Relaxed structures: R-3m KErS2(10-11) on R-3m Sb2Te3(0001)

4 cells of KErS2(10-11) on 7 of Sb2Te3(0001), with [01-1-1] along [10-10]; the film is strained by −1.5% and −3.7% in the plane and +1.4% along its normal. The learned potential PET-MAD placed the film on the substrate, for up to three pairs of terminations. DFT then relaxed up to 6 Å on each side of the interface, with the rest of the substrate held and the rest of the film rigid, and the same atoms of each slab alone.

The interface (24 Er, 24 K, 48 S, 42 Sb and 63 Te atoms), relaxed in r2SCAN+rVV10:
201
Lattice="0 7.4168 0 -14.9872 -3.7084 0 0 0 64.8" pbc="T T F"
Te -12.841 0 6.537
Te -8.559 0 6.537
Te -4.277 0 6.537
Te -14.982 3.709 6.537
Te -10.7 3.709 6.537
Te -6.418 3.709 6.537
Te -2.136 3.709 6.537
Sb -12.842 -2.469 8.229
Sb -14.983 1.239 8.229
Sb -10.701 1.239 8.229
Sb -6.419 1.239 8.229
Sb -2.137 1.239 8.229
Sb -8.56 4.948 8.229
Sb -4.278 4.948 8.229
Te -14.985 -1.234 10.201
Te -10.703 -1.234 10.201
Te -6.421 -1.234 10.201
Te -12.844 2.474 10.201
Te -8.562 2.474 10.201
Te -4.28 2.474 10.201
Te -2.139 6.183 10.201
Sb -12.846 0 12.168
Sb -8.564 0 12.168
Sb -4.282 0 12.168
Sb 0 0 12.168
Sb -10.705 3.708 12.168
Sb -6.423 3.708 12.168
Sb -2.141 3.708 12.168
Te -12.846 -2.472 13.87
Te -10.705 1.236 13.87
Te -6.423 1.236 13.87
Te -2.141 1.236 13.87
Te -8.564 4.944 13.87
Te -4.282 4.944 13.87
Te 0 4.944 13.87
Te -10.705 -1.236 16.898
Te -6.423 -1.236 16.898
Te -12.846 2.472 16.898
Te -8.564 2.472 16.898
Te -4.282 2.472 16.898
Te 0 2.472 16.898
Te -2.141 6.181 16.898
Sb -12.846 0 18.6
Sb -8.564 0 18.6
Sb -4.282 0 18.6
Sb 0 0 18.6
Sb -10.705 3.708 18.6
Sb -6.423 3.708 18.6
Sb -2.141 3.708 18.6
Te -12.846 -2.472 20.573
Te -10.705 1.236 20.573
Te -6.423 1.236 20.573
Te -2.141 1.236 20.573
Te -8.564 4.944 20.573
Te -4.282 4.944 20.573
Te 0 4.944 20.573
Sb -10.705 -1.236 22.547
Sb -6.423 -1.236 22.547
Sb -12.846 2.472 22.547
Sb -8.564 2.472 22.547
Sb -4.282 2.472 22.547
Sb 0 2.472 22.547
Sb -2.141 6.181 22.547
Te -12.846 0 24.248
Te -8.564 0 24.248
Te -4.282 0 24.248
Te 0 0 24.248
Te -10.705 3.708 24.248
Te -6.423 3.708 24.248
Te -2.141 3.708 24.248
Te -12.846 -2.472 27.277
Te -10.705 1.236 27.277
Te -6.423 1.236 27.277
Te -2.141 1.236 27.277
Te -8.564 4.944 27.277
Te -4.282 4.944 27.277
Te 0 4.944 27.277
Sb -10.705 -1.236 28.978
Sb -6.423 -1.236 28.978
Sb -12.846 2.472 28.978
Sb -8.564 2.472 28.978
Sb -4.282 2.472 28.978
Sb 0 2.472 28.978
Sb -2.141 6.181 28.978
Te -2.16 3.702 30.949
Te -12.837 0.001 30.957
Te -8.563 -0.005 30.962
Te -4.285 -0.002 30.968
Te -14.975 3.696 30.95
Te -10.691 3.692 30.983
Te -6.423 3.704 30.973
Sb -6.407 1.243 32.921
Sb -10.668 1.259 32.929
Sb -4.295 4.928 32.942
Sb -0.024 4.888 32.867
Sb -12.879 -2.466 32.986
Sb -2.12 1.252 32.96
Sb -8.607 4.903 33.016
Te -12.92 2.434 34.544
Te -4.26 2.428 34.634
Te -2.107 6.186 34.608
Te -10.717 -1.273 34.706
Te -14.985 -1.246 34.687
Te -6.429 -1.242 34.665
Te -8.554 2.463 34.682
K -4.061 4.902 37.236
K -11.249 3.172 37.308
S -12.744 0.417 37.977
S -5.288 2.231 38.032
S -1.581 3.232 38.02
S -9.02 1.34 38.06
Er -14.349 -1.315 39.109
Er -6.842 0.474 39.15
Er -10.575 -0.432 39.152
Er -3.073 1.421 39.157
S -12.031 -2.602 39.873
S -8.287 -1.67 39.908
S -4.516 -0.773 39.88
S -0.774 0.228 39.896
K -13.345 2.18 40.551
K -9.52 3.109 40.643
K -5.852 4.016 40.587
K -2.019 4.983 40.606
S -14.564 -0.447 41.577
S -10.839 0.479 41.59
S -7.07 1.389 41.593
S -3.341 2.334 41.591
Er -12.287 -1.639 42.445
Er -8.54 -0.712 42.443
Er -1.041 1.151 42.436
Er -4.786 0.21 42.451
S -13.763 3.746 43.373
S -10.016 4.673 43.373
S -6.269 5.6 43.373
S -2.522 6.527 43.373
K -11.297 2.047 44.16
K -7.551 2.974 44.16
K -3.804 3.901 44.16
K -0.057 4.828 44.16
S -12.578 -0.579 44.947
S -8.831 0.348 44.947
S -5.084 1.275 44.947
S -1.337 2.202 44.947
Er -14.039 -2.611 45.885
Er -10.292 -1.684 45.885
Er -6.546 -0.757 45.885
Er -2.799 0.17 45.885
S -11.752 3.701 46.823
S -8.005 4.628 46.823
S -4.259 5.555 46.823
S -0.512 6.482 46.823
K -13.034 1.074 47.61
K -9.287 2.001 47.61
K -5.54 2.929 47.61
K -1.793 3.856 47.61
S -14.314 -1.551 48.398
S -10.568 -0.624 48.398
S -6.821 0.303 48.398
S -3.074 1.23 48.398
Er -12.029 -2.657 49.336
Er -8.282 -1.729 49.336
Er -4.535 -0.802 49.336
Er -0.788 0.125 49.336
S -13.489 2.728 50.273
S -9.742 3.655 50.273
S -5.995 4.582 50.273
S -2.248 5.51 50.273
K -14.77 0.102 51.06
K -11.023 1.029 51.06
K -7.276 1.956 51.06
K -3.53 2.883 51.06
S -12.304 -1.597 51.848
S -8.557 -0.67 51.848
S -4.81 0.258 51.848
S -1.063 1.185 51.848
Er -13.779 3.764 52.817
Er -10.032 4.708 52.822
Er -6.286 5.618 52.817
Er -2.538 6.562 52.822
S -11.467 2.55 53.657
S -7.744 3.479 53.666
S -3.974 4.404 53.657
S -0.25 5.333 53.666
K -12.779 -0.088 54.635
K -5.286 1.766 54.635
K -8.98 0.869 54.692
K -1.486 2.723 54.692
S -14.045 -2.726 55.386
S -10.292 -1.744 55.441
S -6.552 -0.872 55.386
S -2.799 0.11 55.441
Er -11.74 3.451 56.134
Er -4.247 5.306 56.134
Er -7.957 4.344 56.175
Er -0.464 6.199 56.175
S -13.239 1.601 57.241
S -5.745 3.455 57.241
S -9.554 2.626 57.337
S -2.061 4.48 57.337
K -10.842 0.024 58.178
K -3.349 1.878 58.178

The strained slab of R-3m KErS2(10-11) alone (24 Er, 24 K and 48 S atoms), relaxed in r2SCAN+rVV10:
96
Lattice="0 7.4168 0 -14.9872 -3.7084 0 0 0 34.56" pbc="T T F"
K -11.439 2.942 6.775
K -3.945 4.796 6.774
S -12.737 0.352 7.656
S -9.042 1.349 7.721
S -5.243 2.206 7.656
S -1.548 3.204 7.721
Er -14.336 -1.353 8.816
Er -10.555 -0.45 8.845
Er -6.843 0.501 8.816
Er -3.062 1.405 8.845
S -12.008 -2.649 9.514
S -4.514 -0.794 9.514
S -8.259 -1.666 9.576
S -0.766 0.189 9.576
K -13.328 2.145 10.232
K -5.833 3.999 10.232
K -9.513 3.098 10.289
K -2.019 4.953 10.29
S -14.546 -0.482 11.27
S -10.825 0.447 11.277
S -7.053 1.372 11.27
S -3.331 2.301 11.278
Er -12.267 -1.684 12.12
Er -8.521 -0.742 12.12
Er -4.773 0.171 12.12
Er -1.028 1.112 12.12
S -13.746 3.707 13.05
S -9.999 4.634 13.05
S -6.253 5.561 13.05
S -2.506 6.488 13.05
K -11.281 2.007 13.837
K -7.534 2.935 13.837
K -3.787 3.862 13.837
K -0.041 4.789 13.837
S -12.561 -0.618 14.625
S -8.815 0.309 14.625
S -5.068 1.236 14.625
S -1.321 2.163 14.625
Er -14.023 -2.65 15.562
Er -10.276 -1.723 15.562
Er -6.529 -0.796 15.562
Er -2.782 0.131 15.562
S -11.736 3.662 16.5
S -7.989 4.589 16.5
S -4.242 5.516 16.5
S -0.495 6.443 16.5
K -13.017 1.035 17.287
K -9.27 1.962 17.287
K -5.524 2.889 17.287
K -1.777 3.817 17.287
S -14.298 -1.59 18.075
S -10.551 -0.663 18.075
S -6.804 0.264 18.075
S -3.057 1.191 18.075
Er -12.012 -2.696 19.013
Er -8.265 -1.768 19.013
Er -4.519 -0.842 19.013
Er -0.772 0.086 19.013
S -13.472 2.689 19.95
S -9.725 3.616 19.95
S -5.978 4.543 19.95
S -2.232 5.471 19.95
K -14.754 0.063 20.737
K -11.007 0.99 20.737
K -7.26 1.917 20.737
K -3.513 2.844 20.737
S -12.287 -1.636 21.525
S -8.54 -0.709 21.525
S -4.794 0.218 21.525
S -1.047 1.146 21.525
Er -13.763 3.725 22.494
Er -10.015 4.669 22.499
Er -6.269 5.579 22.494
Er -2.522 6.523 22.499
S -11.451 2.511 23.334
S -7.727 3.44 23.343
S -3.957 4.365 23.334
S -0.234 5.294 23.343
K -12.763 -0.127 24.312
K -5.269 1.727 24.312
K -8.963 0.83 24.369
K -1.47 2.684 24.369
S -14.029 -2.765 25.063
S -10.276 -1.783 25.118
S -6.535 -0.911 25.063
S -2.782 0.071 25.118
Er -11.724 3.412 25.811
Er -4.23 5.266 25.811
Er -7.941 4.305 25.852
Er -0.447 6.159 25.852
S -13.222 1.562 26.918
S -5.728 3.416 26.918
S -9.537 2.587 27.014
S -2.044 4.441 27.014
K -10.826 -0.015 27.855
K -3.332 1.839 27.855
